Relaxed surfaces of Zn2CuGaS4 (I-4)

Miller indices refer to the conventional cell with roughly a = 5.3 Å, c = 10.7 Å. A slab's termination, or an adsorbate's site, needn't be the most stable one. Unless it was free, the lattice is the bulk crystal's, which may come from another functional.

A (102) slab (6 Cu, 6 Ga, 24 S and 12 Zn atoms), relaxed in r2SCAN with the first 16 atoms held:
48
Lattice="5.3377 0 0 0 15.1183 0 0 0 23.6405" pbc="T T F"
S 1.329 1.922 10.85
Zn 0 0.011 10.88
Ga 0 3.79 10.88
S 1.298 5.68 10.888
Cu 0 7.57 10.88
S 1.34 9.429 10.901
Zn 0 11.349 10.88
S 1.371 13.247 10.88
S 3.998 7.596 12.739
Zn 2.669 1.906 12.769
S 4.04 3.803 12.77
Zn 2.669 5.685 12.769
Ga 2.669 9.465 12.769
S 3.967 11.355 12.778
Cu 2.669 13.244 12.769
S 4.009 15.104 12.791
S 1.415 1.894 6.809
S 1.362 5.692 7.037
S 1.326 9.412 6.989
S 1.463 13.224 7.036
Zn 0.382 0.044 7.522
Zn 0.358 3.676 7.525
Ga 0.332 7.573 7.645
Cu 0.398 11.343 7.569
Cu 2.49 1.865 8.823
Zn 2.606 9.552 8.922
Ga 2.657 13.243 8.934
S 3.944 0.042 9.002
S 3.981 3.702 9.027
Zn 2.686 5.621 8.977
S 3.949 7.586 9.046
S 4.001 11.376 8.968
S 1.252 1.951 14.646
S 1.278 13.236 14.597
Ga 0.015 0.002 14.667
S 1.312 5.631 14.673
Zn 5.33 7.635 14.721
S 1.383 9.479 14.66
Cu 5.191 3.814 14.797
Zn 5.234 11.3 14.792
Zn 2.997 1.94 16.087
Ga 3.068 5.68 16.082
Cu 3.107 9.446 16.11
Zn 3.002 13.158 16.083
S 4.099 0.025 16.571
S 4.085 7.53 16.677
S 4.068 11.337 16.742
S 4.017 3.811 16.779

A (100) slab (4 Cu, 4 Ga, 16 S and 8 Zn atoms), relaxed in r2SCAN:
32
Lattice="5.3377 0 0 0 10.7051 0 0 0 24.8882" pbc="T T F"
S 1.225 4.226 6.767
S 4.032 1.194 6.906
Zn 0.023 2.76 7.879
Zn 2.406 4.765 8.462
Ga 2.996 0.554 8.629
Cu 5.33 8.054 9.23
S 1.249 1.395 9.697
S 4.088 3.937 9.736
S 1.414 6.581 9.785
S 3.86 9.462 9.804
Cu 2.674 2.645 10.985
Ga 5.29 5.323 11.077
Zn 0.063 10.703 11.143
Zn 2.633 8 11.187
S 1.346 3.989 12.348
S 3.944 1.338 12.428
S 4.063 6.69 12.461
S 1.323 9.342 12.54
Zn 0.036 2.648 13.701
Zn 2.605 5.35 13.745
Ga 2.717 10.675 13.811
Cu 5.333 7.997 13.903
S 1.255 1.229 15.103
S 4.146 4.109 15.084
S 1.42 6.747 15.191
S 3.919 9.289 15.152
Cu 2.676 2.701 15.658
Ga 5.01 5.906 16.259
Zn 0.263 10.117 16.427
Zn 2.646 8.112 17.009
S 3.974 6.547 17.982
S 1.443 9.579 18.121

A (110) slab (3 Cu, 3 Ga, 12 S and 6 Zn atoms), relaxed in r2SCAN with the first 8 atoms held:
24
Lattice="6.5495 0 0 -2.1993 6.1692 0 0 0 23.6273" pbc="T T F"
S 2.203 0.792 10.844
Zn 0 0 10.866
Ga 2.175 3.085 10.866
S 4.344 3.828 10.888
S 1.064 3.841 12.724
Zn 3.275 0 12.753
S 5.464 0.793 12.783
Cu -1.1 3.085 12.753
S 2.22 0.73 6.797
S 4.455 3.843 6.964
Zn 2.457 2.856 7.531
Ga -1.833 5.986 7.571
Cu 3.1 0.071 8.848
S 5.385 0.731 8.905
Zn 5.454 3.066 8.999
S 1.078 3.903 8.976
S 2.136 0.789 14.599
S 4.353 3.875 14.59
Ga 4.335 6.16 14.735
Zn 2.147 3.135 14.841
Cu 1.318 5.921 15.998
Zn -0.756 2.903 16.11
S 5.463 0.713 16.542
S 1.142 3.849 16.722

A (103) slab (4 Cu, 4 Ga, 16 S and 8 Zn atoms), relaxed in r2SCAN with the first 12 atoms held:
32
Lattice="5.3377 0 0 -2.6689 9.6309 0 0 0 25.6434" pbc="T T F"
Zn 2.669 0.756 10.778
S 4.04 2.617 11.151
Zn 2.669 4.462 11.52
S -1.34 6.342 11.865
Ga 2.669 8.168 12.261
S 1.298 0.389 12.64
Cu 0 2.243 13.003
S 1.34 4.063 13.389
Zn 0 5.95 13.745
S 1.371 7.81 14.118
Zn 2.669 0.025 14.486
S 3.998 1.905 14.832
S 4.263 3.393 7.285
Cu 2.757 2.012 7.814
S -1.205 7.06 7.844
Zn 3.073 5.137 8.209
S 1.233 1.053 8.923
Zn 2.955 8.55 8.907
Ga -0.029 2.974 9.269
S 1.294 4.836 9.647
Cu -0.188 6.665 9.875
S 1.287 8.448 10.411
Ga 2.653 3.68 15.274
S -1.436 5.615 15.563
Cu 2.565 7.44 16.122
S -1.342 9.253 16.332
Zn 0.002 1.581 16.852
Zn 0.295 5.365 17.014
S 1.42 3.41 17.136
Ga 0.435 9.063 17.748
S 1.334 7.059 18.02
S 4.038 1.141 18.643
